Relaxed structures from a DFT study of these cases, among others:
- the reaction La(C2H5)2* + F* + C2H6(g) → La(C2H5)3* + HF(g) at a top La atom (originally bonded to 9 F) on LaF3(0001)
- the reaction La(C2H5)3* → La vacancy + La(C2H5)3(g) at a top La atom (originally bonded to 9 F) on LaF3(0001)
- the reaction La* + 3 F* → La vacancy + LaF3(g) at a top La atom (originally bonded to 9 F) on LaF3(0001)
- the reaction La* + 3 F* + 3 C2H6(g) → La vacancy + La(C2H5)3(g) + 3 HF(g) at a top La atom (originally bonded to 9 F) on LaF3(0001)
- the etch reaction LaF3(s) + 3 C2H6(g) → La(C2H5)3(g) + 3 HF(g) of bulk LaF3 (P-3c1)
- the reaction La(C2H5)2* + F* + Zn(C2H5)2(g) → La(C2H5)3* + ZnF(C2H5)(g) at a top La atom (originally bonded to 9 F) on LaF3(0001)
- the reaction La* + 3 F* + 3 Zn(C2H5)2(g) → La vacancy + La(C2H5)3(g) + 3 ZnF(C2H5)(g) at a top La atom (originally bonded to 9 F) on LaF3(0001)
- a top La atom (originally bonded to 9 F) carrying 2 C2H5 (the surface has 2 F fewer) on LaF3(0001)

They can include metastable forms and reference structures, such as a clean host or a free molecule. Learned potentials proposed many of the starting structures, and made any amorphous part.

A slab (6 C, 78 F, 15 H and 27 La atoms), relaxed in r2SCAN+rVV10 with the first 24 atoms held:
126
Lattice="12.3864 0 0 6.1932 10.727 0 0 0 30" pbc="T T F"
F 9.851 0.834 6.003
F 6.738 0.966 6.004
F 1.99 1.778 6.003
F 3.66 4.408 6.004
F 12.938 4.535 6
F 8.18 5.353 6.004
F 9.845 7.982 6
F 6.738 8.114 6.003
F 14.376 8.937 6
F 10.323 3.577 6.57
F 16.513 7.152 6.57
F 10.322 10.725 6.57
F 0 0 7.025
F 6.193 3.575 7.03
F 12.386 7.151 7.018
La 8.314 2.275 7.205
La 4.007 2.389 7.205
La 12.455 2.486 7.204
La 14.505 5.848 7.205
La 10.198 5.968 7.205
La 6.259 6.062 7.205
La 8.312 9.424 7.204
La 16.392 9.543 7.204
La 12.455 9.638 7.205
F 2.065 3.579 8.022
F 8.258 7.15 8.027
F 14.449 10.724 8.03
F 2.276 0.913 8.395
F 5.859 1.148 8.428
F 10.451 1.517 8.404
F 8.484 4.483 8.408
F 12.034 4.717 8.42
F 4.253 5.116 8.425
F 14.676 8.062 8.402
F 5.83 8.286 8.404
F 10.456 8.656 8.372
F 8.096 2.176 9.644
F 12.66 2.333 9.605
F 4.022 2.665 9.595
F 14.244 5.764 9.602
F 6.474 5.914 9.593
F 10.243 6.217 9.609
F 8.075 9.321 9.6
F 12.64 9.439 9.628
F 16.418 9.785 9.596
F 4.139 0.007 10.219
F 10.33 3.578 10.326
F 4.122 7.127 10.383
La 2.148 1.199 10.829
La 10.28 1.22 10.819
La 8.302 4.774 10.824
La 6.177 8.293 10.82
La 14.489 8.336 10.817
La 10.3 8.411 10.786
La 6.139 1.16 10.913
La 12.366 4.735 10.857
La 4.092 4.763 10.864
F 6.202 3.572 11.014
F 6.201 10.722 11.018
F 12.37 7.164 11.071
F 8.267 7.155 11.247
F 14.427 3.567 11.291
F 14.432 10.719 11.284
F 4.169 1.995 12.035
F 12.07 2.506 12.046
F 5.935 6.008 12.033
F 14.61 6.1 12.034
F 16.552 9.272 12.027
F 8.599 9.775 12.04
F 8.568 2.645 12.119
F 10.362 5.615 12.067
F 11.962 9.742 12.111
F 10.22 8.052 13.178
F 6.505 8.377 13.206
F 14.169 8.513 13.229
F 10.271 0.962 13.269
F 1.788 1.272 13.26
F 4.039 4.415 13.275
F 8.083 5.01 13.297
F 6.557 1.285 13.378
F 12.609 4.855 13.401
F 16.482 7.133 13.552
F 10.446 3.658 13.926
F 4.114 0.17 14.105
La 12.335 2.239 14.387
La 10.183 6.017 14.413
La 14.547 5.998 14.415
La 6.077 6.051 14.419
La 16.421 9.372 14.407
La 8.439 2.457 14.515
La 8.336 9.631 14.461
La 12.303 9.639 14.55
F 18.459 10.593 14.628
F 8.344 0.022 14.928
F 6.302 3.621 14.897
La 4.118 2.46 14.955
F 14.274 3.588 15.005
F 12.349 6.985 14.971
F 8.166 7.176 14.974
F 4.141 5.381 15.578
F 5.541 8.022 15.638
F 14.901 7.997 15.638
F 10.317 8.678 15.592
F 10.439 1.795 15.748
F 8.901 4.534 15.753
C 1.906 0.772 16.38
C 5.928 0.61 16.503
H 1.014 1.388 16.604
H 6.488 1.524 16.762
H 7.114 9.563 16.843
H 4.922 0.795 16.909
H 2.701 1.352 16.874
H 13.759 10.001 17.126
H 12.166 9.234 17.172
H 8.844 9.616 17.233
C 7.925 10.216 17.212
H 14.996 4.847 17.325
C 12.701 10.185 17.34
C 4.002 3.16 17.401
H 4.899 3.802 17.44
H 14.271 3.342 17.893
C 2.799 3.947 17.92
H 4.21 2.348 18.11
H 7.667 10.4 18.258
H 12.624 10.341 18.42
H 2.91 4.295 18.955

A slab (6 C, 78 F, 15 H and 27 La atoms), relaxed in r2SCAN+rVV10 with the first 24 atoms held:
126
Lattice="12.3864 0 0 6.1932 10.727 0 0 0 30" pbc="T T F"
F 9.851 0.834 6.003
F 6.738 0.966 6.004
F 1.99 1.778 6.003
F 3.66 4.408 6.004
F 12.938 4.535 6
F 8.18 5.353 6.004
F 9.845 7.982 6
F 6.738 8.114 6.003
F 14.376 8.937 6
F 10.323 3.577 6.57
F 16.513 7.152 6.57
F 10.322 10.725 6.57
F 0 0 7.025
F 6.193 3.575 7.03
F 12.386 7.151 7.018
La 8.314 2.275 7.205
La 4.007 2.389 7.205
La 12.455 2.486 7.204
La 14.505 5.848 7.205
La 10.198 5.968 7.205
La 6.259 6.062 7.205
La 8.312 9.424 7.204
La 16.392 9.543 7.204
La 12.455 9.638 7.205
F 2.065 3.579 8.022
F 8.258 7.15 8.027
F 14.449 10.724 8.03
F 2.276 0.913 8.395
F 5.859 1.148 8.428
F 10.451 1.518 8.404
F 8.484 4.483 8.408
F 12.033 4.717 8.42
F 4.254 5.116 8.426
F 14.676 8.062 8.402
F 5.83 8.286 8.404
F 10.456 8.656 8.372
F 8.096 2.176 9.643
F 12.66 2.333 9.604
F 4.023 2.665 9.595
F 14.244 5.765 9.602
F 6.473 5.914 9.594
F 10.243 6.217 9.609
F 8.075 9.321 9.6
F 12.64 9.438 9.627
F 16.418 9.785 9.596
F 4.138 0.008 10.22
F 10.33 3.578 10.328
F 4.122 7.127 10.384
La 2.147 1.199 10.829
La 10.28 1.22 10.819
La 8.302 4.774 10.824
La 6.177 8.293 10.821
La 14.489 8.336 10.817
La 10.3 8.411 10.786
La 6.139 1.161 10.913
La 12.366 4.735 10.858
La 4.092 4.763 10.864
F 6.202 3.573 11.015
F 6.201 10.722 11.019
F 12.369 7.165 11.071
F 8.267 7.155 11.248
F 14.427 3.567 11.291
F 14.432 10.719 11.285
F 4.169 1.998 12.034
F 12.07 2.505 12.046
F 5.934 6.007 12.034
F 14.61 6.1 12.033
F 16.552 9.272 12.027
F 8.598 9.776 12.041
F 8.566 2.645 12.119
F 10.362 5.616 12.067
F 11.962 9.741 12.109
F 10.22 8.053 13.18
F 6.508 8.375 13.206
F 14.169 8.512 13.227
F 10.268 0.962 13.269
F 1.791 1.276 13.26
F 4.035 4.415 13.276
F 8.083 5.012 13.297
F 6.555 1.286 13.378
F 12.609 4.853 13.4
F 16.482 7.135 13.552
F 10.446 3.657 13.926
F 4.113 0.17 14.101
La 12.336 2.239 14.388
La 10.182 6.016 14.413
La 14.548 5.998 14.415
La 6.076 6.053 14.421
La 16.419 9.373 14.408
La 8.438 2.457 14.515
La 8.336 9.631 14.462
La 12.302 9.637 14.549
F 18.459 10.594 14.624
F 8.341 0.022 14.929
La 4.116 2.459 14.949
F 6.3 3.622 14.893
F 14.273 3.59 15.009
F 12.348 6.983 14.971
F 8.167 7.176 14.977
F 4.141 5.385 15.578
F 5.54 8.025 15.639
F 14.896 7.999 15.637
F 10.321 8.681 15.595
F 10.439 1.792 15.748
F 8.9 4.533 15.753
C 1.904 0.776 16.38
C 5.91 0.598 16.503
H 1.011 1.391 16.604
H 6.408 1.543 16.775
H 7.108 9.568 16.842
H 4.883 0.72 16.879
H 2.698 1.355 16.874
H 12.325 9.208 17.121
H 8.839 9.618 17.232
H 13.815 10.147 17.218
C 7.92 10.219 17.211
H 15.005 4.843 17.333
C 4.013 3.157 17.394
H 4.909 3.8 17.431
C 12.733 10.211 17.352
H 14.285 3.334 17.9
C 2.813 3.94 17.924
H 4.226 2.339 18.095
H 7.663 10.403 18.257
H 12.547 10.316 18.425
H 2.929 4.284 18.96

A slab (6 C, 78 F, 15 H and 27 La atoms), relaxed in r2SCAN+rVV10 with the first 24 atoms held:
126
Lattice="12.3864 0 0 6.1932 10.727 0 0 0 30" pbc="T T F"
F 9.851 0.834 6.003
F 6.738 0.966 6.004
F 1.99 1.778 6.003
F 3.66 4.408 6.004
F 12.938 4.535 6
F 8.18 5.353 6.004
F 9.845 7.982 6
F 6.738 8.114 6.003
F 14.376 8.937 6
F 10.323 3.577 6.57
F 16.513 7.152 6.57
F 10.322 10.725 6.57
F 0 0 7.025
F 6.193 3.575 7.03
F 12.386 7.151 7.018
La 8.314 2.275 7.205
La 4.007 2.389 7.205
La 12.455 2.486 7.204
La 14.505 5.848 7.205
La 10.198 5.968 7.205
La 6.259 6.062 7.205
La 8.312 9.424 7.204
La 16.392 9.543 7.204
La 12.455 9.638 7.205
F 2.065 3.578 8.026
F 8.257 7.151 8.03
F 14.45 10.724 8.033
F 2.278 0.915 8.394
F 5.862 1.147 8.422
F 10.447 1.519 8.403
F 8.484 4.486 8.405
F 12.036 4.715 8.418
F 4.25 5.116 8.422
F 14.677 8.067 8.403
F 5.831 8.281 8.404
F 10.454 8.655 8.372
F 8.091 2.187 9.646
F 12.654 2.32 9.606
F 4.037 2.664 9.595
F 14.241 5.771 9.599
F 6.467 5.903 9.595
F 10.247 6.218 9.607
F 8.067 9.33 9.603
F 12.637 9.437 9.63
F 16.434 9.788 9.597
F 4.138 0.003 10.207
F 10.333 3.58 10.317
F 4.121 7.128 10.378
La 2.15 1.196 10.829
La 10.286 1.225 10.819
La 8.303 4.77 10.823
La 6.173 8.295 10.82
La 14.488 8.336 10.819
La 10.3 8.41 10.788
La 6.136 1.158 10.903
La 12.366 4.738 10.855
La 4.095 4.765 10.862
F 6.203 3.57 11.04
F 6.202 10.722 11.046
F 12.369 7.167 11.075
F 8.264 7.157 11.241
F 14.428 3.567 11.275
F 14.436 10.719 11.271
F 4.167 1.976 12.033
F 5.933 6.016 12.037
F 14.61 6.104 12.03
F 16.544 9.258 12.027
F 8.617 9.782 12.046
F 12.068 2.52 12.051
F 8.592 2.65 12.124
F 10.361 5.614 12.061
F 11.953 9.743 12.117
F 10.218 8.053 13.185
F 6.498 8.393 13.214
F 14.162 8.507 13.239
F 10.293 0.953 13.273
F 1.778 1.269 13.265
F 6.596 1.26 13.347
F 4.011 4.405 13.257
F 8.087 5.024 13.288
F 12.599 4.876 13.398
F 16.488 7.119 13.559
F 10.446 3.657 13.94
F 4.129 0.216 14.145
La 12.326 2.231 14.393
La 6.094 6.05 14.421
La 10.192 6.013 14.407
La 14.54 6.005 14.412
La 16.443 9.357 14.406
La 8.434 2.443 14.525
La 8.351 9.646 14.465
La 12.315 9.684 14.553
F 18.464 10.59 14.666
F 6.297 3.62 14.869
F 14.567 10.726 14.921
La 4.102 2.508 14.985
F 14.247 3.601 15.015
F 12.347 7.001 14.975
F 8.181 7.189 14.973
F 4.148 5.326 15.558
F 14.929 7.981 15.649
F 10.334 8.731 15.597
F 8.877 4.544 15.741
F 5.545 7.997 15.652
F 10.433 1.798 15.759
C 1.918 0.769 16.393
C 6.094 0.754 16.482
H 1.046 1.411 16.62
H 6.867 1.523 16.665
H 7.075 9.58 16.829
H 2.73 1.317 16.893
H 13.544 9.709 16.942
H 5.209 1.183 16.974
H 8.802 9.588 17.235
C 7.898 10.21 17.211
H 14.989 4.894 17.319
C 12.661 10.25 17.324
C 3.955 3.177 17.445
H 11.833 9.532 17.369
H 4.863 3.801 17.52
H 14.209 3.401 17.85
C 2.747 3.987 17.917
H 4.115 2.366 18.169
H 7.637 10.391 18.257
H 12.914 10.481 18.363
H 2.822 4.329 18.957

A slab (6 C, 78 F, 15 H and 27 La atoms), relaxed in r2SCAN+rVV10 with the first 24 atoms held:
126
Lattice="12.3864 0 0 6.1932 10.727 0 0 0 30" pbc="T T F"
F 9.851 0.834 6.003
F 6.738 0.966 6.004
F 1.99 1.778 6.003
F 3.66 4.408 6.004
F 12.938 4.535 6
F 8.18 5.353 6.004
F 9.845 7.982 6
F 6.738 8.114 6.003
F 14.376 8.937 6
F 10.323 3.577 6.57
F 16.513 7.152 6.57
F 10.322 10.725 6.57
F 0 0 7.025
F 6.193 3.575 7.03
F 12.386 7.151 7.018
La 8.314 2.275 7.205
La 4.007 2.389 7.205
La 12.455 2.486 7.204
La 14.505 5.848 7.205
La 10.198 5.968 7.205
La 6.259 6.062 7.205
La 8.312 9.424 7.204
La 16.392 9.543 7.204
La 12.455 9.638 7.205
F 2.065 3.577 8.028
F 8.257 7.151 8.031
F 14.45 10.724 8.035
F 2.279 0.916 8.394
F 5.862 1.145 8.421
F 10.445 1.521 8.402
F 8.485 4.487 8.405
F 12.036 4.712 8.418
F 4.249 5.117 8.422
F 14.679 8.068 8.403
F 5.831 8.279 8.404
F 10.453 8.656 8.372
F 8.087 2.192 9.646
F 12.651 2.314 9.606
F 4.042 2.665 9.595
F 14.237 5.775 9.599
F 6.466 5.897 9.595
F 10.251 6.219 9.607
F 8.063 9.333 9.604
F 12.636 9.433 9.63
F 16.44 9.79 9.597
F 4.138 0.002 10.205
F 10.334 3.58 10.314
F 4.12 7.128 10.377
La 2.151 1.195 10.829
La 10.288 1.226 10.82
La 8.303 4.768 10.823
La 6.171 8.295 10.821
La 14.487 8.335 10.82
La 10.301 8.409 10.788
La 6.135 1.159 10.902
La 12.365 4.739 10.855
La 4.096 4.765 10.862
F 6.203 3.57 11.053
F 12.368 7.167 11.083
F 6.203 10.722 11.058
F 8.263 7.158 11.238
F 14.428 3.567 11.27
F 14.436 10.719 11.267
F 4.163 1.972 12.033
F 5.933 6.02 12.038
F 14.611 6.104 12.03
F 16.541 9.256 12.027
F 8.623 9.782 12.047
F 12.068 2.525 12.052
F 8.598 2.649 12.125
F 10.358 5.613 12.058
F 11.954 9.745 12.117
F 10.223 8.053 13.187
F 6.497 8.397 13.216
F 14.162 8.503 13.243
F 10.298 0.95 13.275
F 1.774 1.265 13.266
F 6.6 1.259 13.344
F 4.008 4.403 13.254
F 8.087 5.025 13.286
F 12.594 4.884 13.398
F 16.491 7.117 13.56
F 10.446 3.656 13.942
F 4.131 0.224 14.147
La 12.324 2.228 14.395
La 6.098 6.05 14.422
La 10.194 6.011 14.404
La 14.539 6.007 14.412
La 16.447 9.354 14.407
La 8.432 2.441 14.527
La 8.354 9.65 14.467
La 12.316 9.689 14.552
F 18.464 10.589 14.681
F 6.299 3.621 14.869
F 14.57 10.722 14.918
La 4.101 2.515 14.988
F 14.243 3.603 15.014
F 12.349 7.006 14.981
F 8.186 7.191 14.97
F 4.149 5.32 15.555
F 10.336 8.744 15.599
F 8.874 4.546 15.74
F 5.548 7.992 15.655
F 14.936 7.978 15.652
F 10.43 1.8 15.761
C 1.923 0.771 16.395
C 6.108 0.766 16.48
H 1.053 1.416 16.622
H 6.889 1.527 16.664
H 7.078 9.581 16.829
H 2.737 1.316 16.895
H 13.538 9.707 16.94
H 5.228 1.204 16.972
H 8.803 9.591 17.242
C 7.898 10.212 17.213
H 14.993 4.899 17.321
C 12.664 10.26 17.324
C 3.956 3.18 17.45
H 11.827 9.552 17.376
H 4.863 3.803 17.529
H 14.208 3.407 17.847
C 2.747 3.991 17.919
H 4.112 2.367 18.174
H 7.632 10.394 18.258
H 12.926 10.491 18.36
H 2.819 4.331 18.96

A molecule (6 C, 15 H and 1 La atoms), relaxed in r2SCAN+rVV10:
22
pbc="F F F"
La 0.303 -0.375 -0.386
C -1.579 -1.925 -0.805
C -2.474 -1.069 0.064
H -1.956 -2.019 -1.825
H -1.425 -2.924 -0.389
H -1.93 -0.232 0.607
H -3.247 -0.54 -0.495
H -2.961 -1.597 0.886
C 0.849 1.366 -2.057
C 0.126 2.396 -1.218
H 0.403 1.245 -3.047
H 1.912 1.591 -2.17
H -0.314 1.984 -0.254
H -0.744 2.839 -1.706
H 0.758 3.21 -0.86
C 2.058 -1.073 1.212
C 1.432 -0.2 2.277
H 2.063 -2.13 1.486
H 3.076 -0.764 0.964
H 0.501 0.356 1.934
H 2.075 0.608 2.63
H 1.073 -0.747 3.151

A molecule (6 C, 15 H and 1 La atoms), relaxed in r2SCAN+rVV10:
22
pbc="F F F"
La -0.155 0.275 -0.188
C 0.992 0.809 1.935
C -0.274 1.433 2.484
H 1.796 1.541 1.819
H 1.352 -0.013 2.556
H -0.765 0.814 3.238
H -1.084 1.589 1.707
H -0.156 2.435 2.903
C 0.977 1.162 -2.199
C 2.054 0.121 -1.898
H 1.397 2.172 -2.182
H 0.535 0.99 -3.185
H 1.645 -0.907 -1.897
H 2.508 0.274 -0.902
H 2.902 0.083 -2.589
C -1.061 -2.007 -0.471
C -2.436 -1.535 -0.045
H -0.681 -2.805 0.169
H -1.047 -2.35 -1.51
H -2.706 -1.858 0.963
H -3.253 -1.815 -0.713
H -2.54 -0.408 0.006
